Relaxed structures: Fe6ZnInN2

One point defect at a time was put into Fe6ZnInN2: In vacancy; Fe-on-In antisite; C interstitial. The perfect cell has 40 atoms. Its lattice was held, and the atoms relaxed.

Fe6ZnInN2 (Fm-3m), spin-polarized, relaxed in PBEsol:
{"group": "Fm-3m", "cell": {"a": 7.54}, "sites": [["Fe", "24d", 0, 0.25, 0.25], ["In", "4b", 0, 0, 0.5], ["N", "8c", 0.25, 0.25, 0.25], ["Zn", "4a", 0, 0, 0]]}

A neutral In vacancy in Fe6ZnInN2 (Fm-3m), 40-atom cell, spin-polarized, relaxed in PBEsol:
{"group": "Pm-3m", "cell": {"a": 7.54}, "sites": [["Fe", "12i", 0, 0.2523, 0.2523], ["Fe", "12j", 0.2586, 0.2586, 0.5], ["In", "3d", 0, 0, 0.5], ["N", "8g", 0.2523, 0.2523, 0.2523], ["Zn", "1a", 0, 0, 0], ["Zn", "3c", 0, 0.5, 0.5]]}

A neutral Fe-on-In antisite in Fe6ZnInN2 (Fm-3m), 40-atom cell, spin-polarized, relaxed in PBEsol:
{"group": "Pm-3m", "cell": {"a": 7.54}, "sites": [["Fe", "1b", 0.5, 0.5, 0.5], ["Fe", "12i", 0, 0.2501, 0.2501], ["Fe", "12j", 0.2563, 0.2563, 0.5], ["In", "3d", 0, 0, 0.5], ["N", "8g", 0.2505, 0.2505, 0.2505], ["Zn", "1a", 0, 0, 0], ["Zn", "3c", 0, 0.5, 0.5]]}

A neutral C interstitial in Fe6ZnInN2 (Fm-3m), 40-atom cell, spin-polarized, relaxed in PBEsol:
{"group": "P4mm", "cell": {"a": 7.54, "c": 7.54}, "sites": [["C", "1b", 0.5, 0.5, 0.2241], ["Fe", "4d", 0.2438, 0.2438, 0.0005], ["Fe", "4d", 0.248, 0.248, 0.5015], ["Fe", "4e", 0, 0.2496, 0.2525], ["Fe", "4e", 0, 0.2512, 0.7508], ["Fe", "4f", 0.2398, 0.5, 0.7497], ["Fe", "4f", 0.2584, 0.5, 0.25], ["In", "1a", 0, 0, 0.5028], ["In", "1b", 0.5, 0.5, 0.5258], ["In", "2c", 0, 0.5, 0.0053], ["N", "4d", 0.2464, 0.2464, 0.2514], ["N", "4d", 0.2488, 0.2488, 0.751], ["Zn", "1a", 0, 0, 0.0006], ["Zn", "1b", 0.5, 0.5, 0.9598], ["Zn", "2c", 0, 0.5, 0.4982]]}
